Relaxed surfaces of Zr2Cu2As3 (R-3m)

Miller indices refer to the conventional cell with roughly a = 3.9 Å, c = 28.6 Å. A slab's termination, or an adsorbate's site, needn't be the most stable one. Unless it was free, the lattice is the bulk crystal's, which may come from another functional.

A (0001) slab (6 As, 4 Cu and 4 Zr atoms), relaxed in r2SCAN:
14
Lattice="3.9094 0 0 -1.9547 3.3856 0 0 0 32.3911" pbc="T T F"
As 1.955 1.129 8.055
Cu 0 0 8.209
Zr 0 2.257 9.878
As 0 0 11.427
Zr 1.955 1.129 12.964
As 0 2.257 14.575
Cu 0 0 15.345
Cu 0 2.257 17.046
As 0 0 17.817
Zr 1.955 1.129 19.428
As 0 2.257 20.964
Zr 0 0 22.513
Cu 0 2.257 24.182
As 1.955 1.129 24.336

A (01-15) slab (12 As, 8 Cu and 8 Zr atoms), relaxed in r2SCAN:
28
Lattice="3.9094 0 0 1.9547 11.0941 0 0 0 25.5878" pbc="T T F"
As 1.956 1.919 7.74
Cu 3.91 3.109 8.296
As 3.91 9.278 8.367
Zr 3.91 0.119 8.466
As 3.91 5.539 8.528
Zr 1.955 7.438 8.893
Cu 1.955 4.381 9.307
Cu 1.955 1.733 10.169
As 3.91 0.458 11.016
Zr 3.91 9.528 11.232
Zr 3.91 5.694 11.445
As 1.955 7.639 11.458
As 1.955 3.728 11.608
Cu 3.91 2.565 12.287
Cu 1.954 11.013 13.301
As 3.909 9.851 13.98
As 3.909 5.939 14.129
Zr 1.954 7.884 14.142
Zr 1.954 4.051 14.356
As 3.909 2.026 14.572
Cu 1.955 0.751 15.418
Cu 3.909 9.197 16.281
Zr 3.909 6.141 16.695
Zr 3.909 2.365 17.122
As 1.954 8.039 17.06
As 1.955 4.3 17.221
Cu 1.954 10.469 17.292
As 1.954 0.566 17.848

A (0 1 -1 11) slab (15 As, 10 Cu and 10 Zr atoms), relaxed in r2SCAN:
35
Lattice="3.9094 0 0 1.9547 15.6635 0 0 0 25.512" pbc="T T F"
As 3.909 4.128 7.388
Cu 1.955 3.03 7.999
Zr 1.955 5.807 8.351
As 3.909 7.664 8.548
As 1.955 1.145 9.32
As 3.909 11.283 9.312
Zr 1.955 9.355 9.385
Zr 3.909 3.122 10.096
Cu 3.909 0.292 10.157
Cu 1.955 12.154 10.219
As 1.955 4.936 10.793
Zr 3.909 6.782 11.284
Cu 3.909 10.15 11.495
As 1.955 14.137 11.561
Cu 3.909 12.8 11.679
As 1.955 8.723 11.903
Zr 1.955 0.423 12.202
As 3.909 2.247 12.756
Zr 1.955 4.072 13.31
As 3.909 11.435 13.609
Cu 1.955 7.358 13.833
As 3.909 6.021 13.951
Cu 1.955 10.008 14.017
Zr 1.955 13.377 14.228
As 3.909 15.222 14.719
Cu 3.909 8.004 15.293
Zr 3.909 1.373 15.416
Cu 3.909 4.203 15.355
Zr 3.909 10.803 16.127
As 1.955 3.35 16.192
As 1.955 8.875 16.2
As 1.955 12.494 16.964
Zr 3.909 14.351 17.161
Cu 1.955 1.464 17.513
As 3.909 0.367 18.124

A (01-18) slab (15 As, 10 Cu and 10 Zr atoms), relaxed in r2SCAN:
35
Lattice="3.9094 0 0 0 13.1435 0 0 0 25.9003" pbc="T T F"
As 0 4.815 7.357
As 0 8.495 7.939
Cu 1.955 3.81 8.106
Zr 1.955 6.621 8.06
As 0 12.21 8.135
Zr 1.955 10.314 8.481
Cu 1.955 0.062 8.92
As 1.955 2.278 9.841
Cu 0 0.99 10.239
Zr 0 4.257 10.2
Cu 0 11.488 10.491
As 1.955 6.156 10.611
Zr 0 8.056 10.777
As 1.955 10.084 11.047
As 0 13.11 12.381
Zr 1.955 1.943 12.64
Cu 1.955 11.834 12.78
As 0 3.841 12.95
Cu 1.955 8.992 13.12
Zr 1.955 5.739 13.26
As 0 7.716 13.519
As 1.955 10.741 14.853
Zr 0 12.769 15.124
As 1.955 1.526 15.289
Cu 0 9.338 15.41
Zr 0 3.425 15.7
Cu 0 6.692 15.661
As 1.955 5.404 16.059
Cu 1.955 7.621 16.981
Zr 1.955 10.511 17.42
Zr 1.955 1.062 17.84
Cu 1.955 3.872 17.794
As 0 8.615 17.765
As 0 12.33 17.962
As 0 2.867 18.544
